Relaxed structures from a DFT study of Zn on Ga's site at the Ga core of the 30° Shockley partial in GaAs (F-43m)

They can include metastable forms and reference structures, such as a clean host or a free molecule. Learned potentials proposed many of the starting structures, and made any amorphous part.

The defect in the dipole's cell (As288Ga287Zn, charge +1), relaxed in r2SCAN:
576
Lattice="21.4436 -19.6645 0.9696 20.3312 19.6645 -0.8532 0 0 16.0337" pbc="T T T"
As 12.493 9.403 -0.356
Ga 28.723 10.224 -0.282
As 17.195 6.133 -0.179
Ga 26.455 6.944 -0.198
As 19.486 9.396 -0.164
As 26.425 9.393 -0.206
Ga 14.827 10.211 -0.233
Ga 21.802 10.209 -0.157
As 14.851 12.673 -0.211
Ga 24.112 13.479 -0.154
As 21.915 2.853 -0.059
Ga 17.261 3.683 -0.111
Ga 24.216 3.673 -0.084
As 24.152 6.124 -0.143
Ga 19.514 6.943 -0.146
As 21.802 12.664 -0.127
Ga 17.182 13.487 -0.137
As 17.243 15.946 -0.056
As 24.134 15.933 -0.083
Ga 19.576 16.779 -0.029
As 12.969 -0.456 0.143
As 19.733 -0.413 0.078
Ga 15.215 0.414 0.058
Ga 22.037 0.401 0.066
Ga 19.871 -2.863 0.186
Ga 12.988 -2.916 0.287
Ga 26.871 -2.862 0.257
As 29.294 -6.942 0.409
As 31.649 -3.591 0.409
Ga 10.729 -6.302 0.467
Ga 31.621 -6.076 0.503
As 10.756 -3.894 0.474
As 8.392 -7.007 0.595
Ga 6.097 -2.9 0.715
Ga 34.024 -2.856 0.813
As 6.136 -0.426 0.854
Ga 3.898 0.443 0.958
As 34.275 -0.421 1.121
As 41.211 -0.422 1.093
Ga 38.921 0.415 1.149
As 4.218 2.885 1.196
Ga 6.58 3.685 1.264
As 6.636 6.141 1.369
Ga 34.514 3.795 1.459
As 34.544 6.224 1.515
Zn 32.227 0.658 1.584
Ga 8.981 6.924 1.56
Ga 11.326 10.244 1.622
As 11.427 2.808 1.684
As 32.235 3.024 1.658
As 13.689 6.129 1.725
Ga 29.914 6.992 1.681
As 29.894 9.432 1.7
As 9.58 -0.621 1.761
Ga 13.743 3.673 1.802
Ga 27.667 3.693 1.844
As 27.622 6.144 1.8
Ga 16.016 6.944 1.809
As 15.999 9.401 1.785
As 22.959 9.391 1.844
Ga 18.324 10.212 1.838
Ga 25.267 10.205 1.806
As 25.261 12.655 1.832
As 18.434 2.857 1.918
As 25.382 2.855 1.926
Ga 20.744 3.673 1.93
As 20.678 6.125 1.867
Ga 22.989 6.939 1.859
As 18.337 12.669 1.868
Ga 20.657 13.487 1.888
Ga 25.541 0.403 2.042
As 20.706 15.943 1.966
Ga 23.023 16.775 1.95
As 16.28 -0.414 2.118
As 23.237 -0.417 2.071
As 30.166 -0.4 2.08
Ga 11.765 0.395 2.076
Ga 18.578 0.409 2.079
As 18.731 -16.785 2.189
Ga 21.045 -15.954 2.163
As 21.107 -13.5 2.243
As 21.051 -3.68 2.198
Ga 16.411 -2.866 2.22
Ga 23.364 -2.869 2.205
Ga 23.428 -12.683 2.257
Ga 16.516 -12.646 2.296
As 16.51 -10.202 2.327
As 23.45 -10.227 2.289
Ga 18.82 -9.394 2.286
Ga 25.775 -9.417 2.336
As 25.769 -6.959 2.313
As 18.795 -6.944 2.274
Ga 14.157 -6.154 2.349
Ga 21.107 -6.132 2.261
As 14.118 -3.702 2.307
As 28.064 -3.685 2.299
Ga 30.383 -2.831 2.343
Ga 28.094 -6.143 2.386
Ga 9.555 -3.009 2.405
As 30.447 -10.264 2.489
Ga 11.877 -9.435 2.462
As 11.862 -6.994 2.492
As 32.788 -6.943 2.543
Ga 7.232 -6.199 2.612
As 7.249 -3.755 2.664
Ga 7.491 0.414 2.741
Ga 35.129 -6.163 2.754
As 35.178 -3.7 2.828
Ga 37.528 -2.887 2.922
As 2.828 -0.425 2.968
Ga 0.545 0.422 3.023
As 37.721 -0.423 3.128
Ga 35.445 0.446 3.131
As 7.795 2.826 3.256
As 35.615 2.899 3.427
Ga 33.385 6.992 3.545
Ga 10.17 3.583 3.61
Ga 31.057 3.799 3.649
As 10.163 6.068 3.597
As 31.066 6.226 3.684
Ga 12.492 6.926 3.703
As 12.493 9.401 3.654
Ga 28.734 10.228 3.718
As 14.928 2.854 3.85
As 17.189 6.125 3.83
Ga 26.458 6.953 3.807
As 19.488 9.394 3.844
As 26.43 9.403 3.8
Ga 14.824 10.215 3.777
As 14.844 12.68 3.801
As 21.918 2.854 3.945
As 28.814 2.888 3.863
Ga 17.254 3.671 3.901
Ga 24.216 3.676 3.92
As 24.157 6.127 3.862
Ga 19.511 6.939 3.863
Ga 21.805 10.211 3.851
As 21.814 12.668 3.879
Ga 17.175 13.488 3.871
Ga 24.128 13.488 3.853
As 24.179 15.947 3.922
Ga 28.944 0.44 4.003
As 17.228 15.947 3.953
Ga 19.558 16.776 3.98
As 19.77 -0.417 4.073
As 26.672 -0.422 4.091
Ga 15.059 0.41 4.091
Ga 22.064 0.404 4.057
As 22.183 -16.782 4.161
Ga 24.513 -15.953 4.177
Ga 17.594 -15.949 4.211
As 17.58 -3.688 4.221
As 24.541 -3.688 4.233
Ga 19.882 -2.868 4.192
As 12.734 -0.435 4.199
As 17.642 -13.493 4.287
As 24.583 -13.499 4.265
Ga 19.955 -12.676 4.256
Ga 26.915 -12.69 4.332
As 19.968 -10.22 4.288
Ga 15.35 -9.408 4.345
Ga 22.286 -9.407 4.29
As 15.328 -6.961 4.338
As 22.27 -6.952 4.275
Ga 17.633 -6.139 4.28
Ga 24.591 -6.144 4.302
Ga 12.941 -2.883 4.299
Ga 26.863 -2.873 4.267
As 13.049 -10.239 4.432
As 26.947 -10.229 4.354
As 29.29 -6.947 4.419
As 31.632 -3.616 4.422
Ga 29.281 -9.42 4.467
Ga 10.67 -6.139 4.484
Ga 31.621 -6.101 4.516
As 10.637 -3.66 4.497
As 8.383 -6.99 4.601
Ga 6.167 -2.902 4.716
Ga 33.992 -2.88 4.827
As 6.413 -0.438 4.812
Ga 4.087 0.416 4.929
As 34.267 -0.413 5.149
As 41.132 -0.422 5.107
Ga 38.844 0.424 5.166
As 4.248 2.873 5.195
Ga 6.597 3.675 5.257
As 6.646 6.135 5.365
Ga 34.538 3.77 5.476
As 34.532 6.204 5.536
Ga 32.191 0.664 5.627
Ga 8.987 6.923 5.561
Ga 11.327 10.243 5.632
As 11.386 2.784 5.715
As 32.213 3.047 5.676
As 13.677 6.111 5.738
Ga 29.902 7.003 5.703
As 29.891 9.44 5.708
Ga 13.724 3.648 5.819
As 27.613 6.15 5.81
Ga 16.009 6.934 5.818
As 15.996 9.393 5.79
Ga 18.323 10.208 5.843
Ga 25.266 10.2 5.815
As 25.256 12.648 5.846
As 18.44 2.857 5.923
As 25.367 2.856 5.935
Ga 20.749 3.672 5.937
Ga 27.65 3.702 5.863
As 20.681 6.123 5.874
Ga 22.991 6.937 5.865
As 22.958 9.388 5.851
As 18.339 12.666 5.869
Ga 20.66 13.487 5.889
Ga 23.03 16.782 5.941
As 20.713 15.944 5.96
As 16.305 -0.42 6.065
As 23.198 -0.423 6.088
As 30.113 -0.417 6.072
Ga 18.597 0.408 6.05
Ga 25.486 0.404 6.065
As 18.714 -16.782 6.203
Ga 21.034 -15.952 6.174
As 21.043 -3.686 6.212
Ga 16.413 -2.871 6.213
Ga 23.354 -2.874 6.216
As 21.101 -13.498 6.253
Ga 16.509 -12.659 6.31
Ga 23.422 -12.677 6.267
As 16.503 -10.212 6.342
As 23.449 -10.222 6.298
Ga 18.814 -9.401 6.299
Ga 25.775 -9.414 6.347
As 25.77 -6.955 6.324
As 18.788 -6.95 6.288
Ga 14.162 -6.159 6.343
Ga 21.101 -6.139 6.273
As 14.12 -3.707 6.284
As 28.063 -3.677 6.315
Ga 11.628 0.384 6.273
Ga 11.876 -9.44 6.435
As 11.865 -7 6.433
Ga 28.098 -6.142 6.399
Ga 30.401 -2.87 6.378
As 30.449 -10.266 6.496
As 32.787 -6.945 6.558
Ga 7.226 -6.212 6.63
Ga 9.523 -3.007 6.622
As 7.225 -3.773 6.71
Ga 35.123 -6.148 6.765
As 35.16 -3.679 6.853
Ga 37.517 -2.882 6.933
As 2.86 -0.416 6.901
Ga 7.351 0.434 6.94
Ga 0.569 0.422 6.97
As 37.667 -0.417 7.155
As 9.517 -0.615 7.252
Ga 35.377 0.459 7.273
As 7.759 2.852 7.285
As 35.6 2.908 7.471
Ga 10.149 3.601 7.632
As 10.155 6.079 7.608
Ga 33.373 7.006 7.566
Ga 31.043 3.779 7.734
As 31.06 6.214 7.69
Ga 12.489 6.928 7.713
As 12.494 9.402 7.662
Ga 28.722 10.224 7.727
As 17.196 6.131 7.837
Ga 26.451 6.945 7.825
As 26.424 9.393 7.811
Ga 14.827 10.215 7.78
As 14.851 12.679 7.8
As 14.95 2.852 7.857
As 28.793 2.891 7.871
Ga 17.263 3.681 7.906
Ga 24.213 3.673 7.938
As 24.15 6.124 7.874
Ga 19.516 6.942 7.871
As 19.488 9.395 7.852
Ga 21.803 10.208 7.859
As 21.803 12.662 7.888
Ga 17.184 13.488 7.874
Ga 24.113 13.478 7.862
As 17.244 15.946 7.949
As 24.135 15.932 7.931
Ga 28.918 0.45 8.038
As 21.912 2.851 7.958
Ga 19.577 16.78 7.98
As 19.729 -0.415 8.091
As 26.652 -0.422 8.078
Ga 15.218 0.414 8.075
Ga 22.031 0.4 8.078
As 22.19 -16.784 8.158
Ga 17.586 -15.95 8.23
Ga 24.521 -15.956 8.173
As 17.564 -3.683 8.231
As 24.535 -3.691 8.241
Ga 19.869 -2.866 8.202
As 12.971 -0.456 8.16
As 17.637 -13.496 8.301
As 24.586 -13.501 8.264
Ga 19.951 -12.678 8.268
Ga 26.921 -12.7 8.334
As 19.968 -10.224 8.298
Ga 22.284 -9.41 8.3
As 15.313 -6.955 8.349
As 22.269 -6.956 8.283
Ga 17.621 -6.136 8.29
Ga 24.588 -6.146 8.312
Ga 12.988 -2.917 8.304
Ga 26.852 -2.872 8.283
As 13.028 -10.212 8.442
As 26.949 -10.236 8.361
Ga 15.339 -9.405 8.356
As 29.29 -6.948 8.431
Ga 29.282 -9.423 8.475
Ga 10.729 -6.303 8.483
Ga 31.62 -6.094 8.529
As 10.757 -3.895 8.49
As 31.644 -3.61 8.452
As 8.392 -7.007 8.608
Ga 6.098 -2.9 8.729
Ga 34 -2.809 8.863
As 6.138 -0.427 8.866
Ga 3.901 0.443 8.968
As 41.201 -0.419 9.088
Ga 38.909 0.419 9.142
As 34.134 -0.357 9.244
As 4.22 2.885 9.211
Ga 6.582 3.685 9.28
As 6.637 6.141 9.385
Ga 34.485 3.763 9.515
As 34.527 6.2 9.547
Ga 8.982 6.924 9.577
Ga 11.328 10.244 9.642
As 11.428 2.808 9.701
As 32.187 3.005 9.706
As 13.69 6.128 9.742
Ga 29.897 7.015 9.706
As 29.888 9.448 9.714
As 9.581 -0.621 9.778
Ga 13.744 3.672 9.819
As 27.616 6.143 9.822
Ga 16.017 6.944 9.824
As 16 9.4 9.797
Ga 25.267 10.205 9.824
As 25.26 12.656 9.849
As 18.435 2.857 9.936
As 25.376 2.857 9.95
Ga 27.666 3.69 9.904
As 20.679 6.124 9.885
Ga 22.99 6.938 9.879
As 22.959 9.391 9.861
Ga 18.325 10.213 9.852
As 18.338 12.669 9.88
Ga 20.658 13.488 9.901
As 30.033 -0.413 10.035
Ga 20.746 3.672 9.95
As 20.707 15.944 9.976
Ga 23.024 16.775 9.963
As 16.283 -0.414 10.136
As 23.21 -0.422 10.091
Ga 11.766 0.395 10.093
Ga 18.582 0.409 10.098
Ga 25.501 0.405 10.075
As 18.727 -16.786 10.207
Ga 21.043 -15.955 10.177
As 21.043 -3.686 10.216
Ga 16.412 -2.866 10.237
Ga 23.354 -2.873 10.225
As 21.105 -13.501 10.26
Ga 16.501 -12.66 10.321
Ga 23.427 -12.685 10.274
As 16.502 -10.213 10.347
As 23.448 -10.229 10.306
Ga 18.813 -9.402 10.305
As 18.789 -6.95 10.291
As 25.765 -6.962 10.332
Ga 21.101 -6.138 10.279
As 14.118 -3.701 10.324
As 28.047 -3.687 10.324
Ga 25.773 -9.419 10.353
Ga 14.157 -6.154 10.367
Ga 28.089 -6.145 10.408
Ga 9.555 -3.009 10.421
Ga 30.364 -2.834 10.37
Ga 32.161 0.663 10.404
As 30.449 -10.264 10.507
Ga 11.876 -9.433 10.481
As 11.862 -6.992 10.509
As 32.793 -6.944 10.564
Ga 7.231 -6.198 10.626
As 7.248 -3.755 10.68
Ga 35.134 -6.154 10.764
As 35.191 -3.693 10.839
Ga 7.489 0.413 10.757
Ga 37.547 -2.889 10.934
As 2.831 -0.424 10.974
Ga 0.549 0.423 11.023
As 37.783 -0.433 11.131
Ga 35.504 0.379 11.205
As 7.795 2.825 11.273
As 35.618 2.863 11.457
Ga 10.17 3.583 11.626
As 10.163 6.068 11.614
Ga 33.378 7.001 11.573
Ga 31.082 3.858 11.726
As 31.05 6.271 11.702
Ga 12.492 6.926 11.721
As 12.494 9.4 11.672
Ga 28.73 10.237 11.737
As 17.19 6.126 11.847
Ga 26.459 6.953 11.832
As 26.429 9.403 11.819
Ga 14.827 10.212 11.789
As 14.849 12.674 11.808
As 14.929 2.854 11.867
As 28.844 2.865 11.884
Ga 17.254 3.672 11.919
Ga 24.218 3.674 11.948
As 24.157 6.127 11.883
Ga 19.511 6.941 11.881
As 19.487 9.396 11.861
Ga 21.804 10.212 11.868
As 21.813 12.67 11.896
Ga 17.18 13.484 11.887
Ga 24.127 13.49 11.87
As 24.175 15.948 11.939
As 21.919 2.854 11.967
As 17.238 15.941 11.967
Ga 19.565 16.774 11.994
As 19.77 -0.416 12.097
As 26.635 -0.422 12.11
Ga 15.06 0.41 12.109
Ga 22.063 0.405 12.088
Ga 28.918 0.388 12.065
As 22.185 -16.781 12.173
Ga 17.58 -15.954 12.229
Ga 24.514 -15.952 12.191
As 17.58 -3.687 12.239
Ga 19.881 -2.867 12.212
As 12.735 -0.434 12.216
As 17.641 -13.498 12.305
As 24.585 -13.498 12.28
Ga 19.953 -12.678 12.273
Ga 26.917 -12.687 12.348
As 19.967 -10.223 12.305
Ga 22.283 -9.409 12.307
As 22.266 -6.955 12.292
Ga 17.633 -6.138 12.297
Ga 24.586 -6.146 12.321
As 24.532 -3.693 12.251
Ga 12.941 -2.882 12.316
Ga 26.848 -2.869 12.294
As 26.95 -10.226 12.371
Ga 15.351 -9.404 12.363
As 15.329 -6.958 12.355
As 29.298 -6.938 12.436
As 31.659 -3.587 12.434
As 13.051 -10.232 12.45
Ga 29.284 -9.413 12.483
Ga 10.67 -6.135 12.5
Ga 31.627 -6.074 12.528
As 10.637 -3.658 12.514
As 8.381 -6.984 12.618
Ga 6.165 -2.902 12.733
Ga 34.044 -2.849 12.848
As 6.408 -0.438 12.828
Ga 4.081 0.417 12.945
Ga 32.264 0.658 12.901
As 41.169 -0.426 13.116
As 34.398 -0.429 13.236
Ga 38.896 0.423 13.171
As 4.246 2.873 13.211
Ga 6.595 3.675 13.274
As 6.646 6.136 13.382
Ga 34.517 3.764 13.485
As 34.54 6.202 13.551
Ga 8.986 6.925 13.578
Ga 11.326 10.25 13.647
As 11.385 2.784 13.732
As 32.235 2.988 13.668
Ga 29.896 7.024 13.725
As 29.888 9.456 13.729
Ga 13.723 3.648 13.836
As 13.677 6.111 13.755
As 27.618 6.141 13.828
Ga 16.008 6.935 13.834
As 15.996 9.394 13.807
Ga 25.266 10.202 13.833
As 18.439 2.858 13.942
Ga 27.676 3.684 13.873
As 20.681 6.125 13.892
Ga 22.991 6.938 13.884
As 22.958 9.39 13.869
Ga 18.322 10.209 13.861
As 18.338 12.667 13.89
As 25.254 12.65 13.864
Ga 20.659 13.488 13.908
As 30.265 -0.344 14.029
As 25.383 2.857 13.958
Ga 20.748 3.673 13.956
As 20.711 15.945 13.981
Ga 23.028 16.782 13.961
As 16.305 -0.419 14.084
As 23.21 -0.42 14.118
Ga 18.597 0.41 14.072
Ga 25.503 0.405 14.104
As 18.723 -16.78 14.214
Ga 21.038 -15.95 14.188
As 21.045 -3.684 14.231
Ga 16.413 -2.87 14.231
Ga 23.356 -2.871 14.237
As 21.106 -13.496 14.268
Ga 16.509 -12.656 14.325
Ga 23.425 -12.674 14.283
As 23.452 -10.219 14.314
Ga 18.816 -9.398 14.316
As 18.791 -6.947 14.305
As 25.777 -6.948 14.339
Ga 21.102 -6.136 14.291
As 14.121 -3.705 14.302
As 28.082 -3.661 14.323
Ga 11.626 0.384 14.289
As 16.507 -10.209 14.359
Ga 25.779 -9.408 14.363
As 11.865 -6.994 14.449
Ga 14.162 -6.155 14.36
Ga 28.105 -6.125 14.411
Ga 30.407 -2.786 14.358
As 30.45 -10.264 14.512
Ga 11.876 -9.432 14.452
As 32.789 -6.938 14.57
Ga 7.225 -6.211 14.65
Ga 9.522 -3.007 14.639
As 7.223 -3.772 14.728
Ga 35.134 -6.167 14.777
As 35.191 -3.712 14.855
Ga 37.538 -2.886 14.95
As 2.862 -0.415 14.924
Ga 0.571 0.423 14.997
Ga 7.347 0.434 14.958
As 37.77 -0.427 15.166
Ga 35.506 0.441 15.25
As 9.514 -0.614 15.269
As 7.757 2.852 15.301
As 35.621 2.902 15.467
Ga 10.147 3.601 15.648
As 10.154 6.08 15.625
Ga 33.376 7.016 15.569
Ga 31.09 3.774 15.702
As 31.071 6.213 15.689
Ga 12.488 6.93 15.729
As 14.949 2.852 15.874
As 28.834 2.881 15.883
Ga 29.044 0.432 16.035
As 26.735 -0.41 16.094
As 22.19 -16.782 16.176
Ga 24.521 -15.955 16.191
Ga 17.591 -15.946 16.241
As 17.566 -3.68 16.249
As 17.648 -13.491 16.313
As 24.587 -13.5 16.281
Ga 19.958 -12.674 16.282
As 19.974 -10.219 16.314
Ga 22.289 -9.404 16.316
As 22.276 -6.95 16.3
Ga 17.623 -6.133 16.307
Ga 24.596 -6.138 16.326
As 24.55 -3.682 16.256
Ga 26.922 -12.698 16.35
As 26.951 -10.233 16.377
Ga 15.342 -9.399 16.37
As 15.316 -6.95 16.366
As 13.031 -10.204 16.455
Ga 29.284 -9.417 16.489
